Relaxed surfaces of Ba2Sn (Fm-3m)

Miller indices refer to the conventional cell with roughly a = 8.4 Å. A slab's termination, or an adsorbate's site, needn't be the most stable one. Unless it was free, the lattice is the bulk crystal's, which may come from another functional.

A (111) slab (6 Ba and 3 Sn atoms), relaxed in r2SCAN:
9
Lattice="5.9576 0 0 -2.9788 5.1595 0 0 0 27.961" pbc="T T F"
Ba 2.979 1.72 7.891
Sn 0 0 9.088
Ba 0 3.44 10.345
Ba 0 0 12.755
Sn 0 3.44 13.98
Ba 2.979 1.72 15.206
Ba 0 3.44 17.616
Sn 2.979 1.72 18.873
Ba 0 0 20.07

A (331) slab (16 Ba and 8 Sn atoms), relaxed in r2SCAN:
24
Lattice="5.9576 0 0 2.9788 12.9844 0 0 0 30.2969" pbc="T T F"
Ba 2.979 2.294 7.94
Sn 5.958 0.265 8.541
Ba 5.958 11.34 8.87
Ba 5.958 6.733 9.814
Sn 2.979 4.84 10.381
Ba 5.958 2.78 10.945
Ba 2.979 11.659 11.754
Sn 5.958 9.578 12.094
Ba 2.979 7.562 12.675
Ba 2.979 3.401 13.721
Sn 5.958 1.326 14.276
Ba 5.958 12.287 14.703
Ba 5.958 8.215 15.594
Sn 2.979 6.191 16.021
Ba 5.958 4.116 16.576
Ba 2.979 12.94 17.622
Sn 5.958 10.924 18.203
Ba 2.979 8.843 18.543
Ba 2.979 4.738 19.352
Sn 5.958 2.677 19.916
Ba 2.979 0.785 20.483
Ba 5.958 9.161 21.427
Sn 2.979 7.252 21.756
Ba 5.958 5.223 22.357

A (110) slab (20 Ba and 10 Sn atoms), relaxed in r2SCAN with the first 12 atoms held:
30
Lattice="5.9576 0 0 0 16.8508 0 0 0 30.6941" pbc="T T F"
Sn 0 0 13.858
Ba 2.979 2.106 13.858
Ba 2.979 6.319 13.858
Sn 0 8.425 13.858
Ba 2.979 10.532 13.858
Ba 2.979 14.744 13.858
Ba 0 2.106 16.836
Sn 2.979 4.213 16.836
Ba 0 6.319 16.836
Ba 0 10.532 16.836
Sn 2.979 12.638 16.836
Ba 0 14.744 16.836
Ba 2.979 2.059 7.994
Ba 2.979 14.792 7.99
Sn 0 0.004 8.087
Ba 0 2.059 10.949
Sn 2.979 4.21 10.924
Ba 0 6.143 10.892
Ba 0 10.709 10.889
Sn 2.979 12.642 10.912
Ba 0 14.791 10.945
Ba 2.979 10.579 19.745
Ba 2.979 14.698 19.749
Ba 2.979 1.929 19.805
Ba 2.979 6.495 19.802
Sn 0 8.428 19.771
Sn 0 16.847 19.782
Sn 2.979 12.634 22.607
Ba 0 10.579 22.7
Ba 0 14.697 22.704

A (211) slab (36 Ba and 18 Sn atoms), relaxed in r2SCAN:
54
Lattice="11.9153 0 0 0 14.5932 0 0 0 31.2784" pbc="T T F"
Ba 8.938 0.215 7.812
Ba 2.974 0.609 7.794
Sn 2.971 3.894 8.475
Ba 11.807 3.346 9.538
Ba 6.063 3.359 9.502
Ba 0 10.759 9.647
Ba 5.956 10.768 9.64
Sn 6.037 14.328 9.606
Sn 11.833 14.325 9.614
Ba 2.973 6.149 11.072
Ba 8.945 6.183 11.373
Sn 8.939 9.694 11.421
Sn 2.976 9.786 11.406
Ba 2.975 13.353 11.406
Ba 8.937 13.249 11.505
Sn 6.013 4.862 12.944
Ba 0.006 1.206 13.027
Ba 5.948 1.213 12.994
Sn 11.859 4.858 12.995
Ba 0.049 8.474 13.146
Ba 5.911 8.489 13.101
Ba 2.992 3.722 14.651
Sn 2.976 0.045 14.755
Sn 8.939 0.023 14.788
Ba 8.921 3.669 14.763
Ba 8.931 10.888 14.843
Ba 2.986 10.964 14.819
Ba 5.963 13.434 16.436
Ba 5.973 6.06 16.515
Sn 0.003 9.683 16.523
Sn 5.955 9.706 16.49
Ba 11.908 13.358 16.459
Ba 11.903 6.007 16.628
Ba 2.93 1.255 18.133
Ba 8.983 1.24 18.177
Sn 3.035 4.87 18.283
Sn 8.881 4.867 18.334
Ba 2.973 8.523 18.252
Ba 8.946 8.516 18.284
Ba 5.957 11.073 19.773
Sn 5.955 0.034 19.857
Ba 5.949 3.546 19.905
Ba 0.004 10.969 19.873
Sn 0.003 14.536 19.872
Ba 0.005 3.58 20.206
Ba 2.979 13.563 21.632
Ba 8.939 13.554 21.639
Ba 3.087 6.383 21.74
Sn 3.061 9.997 21.664
Sn 8.857 9.994 21.673
Ba 8.831 6.369 21.777
Sn 0.008 5.835 22.804
Ba 0.005 9.12 23.484
Ba 5.956 9.514 23.467
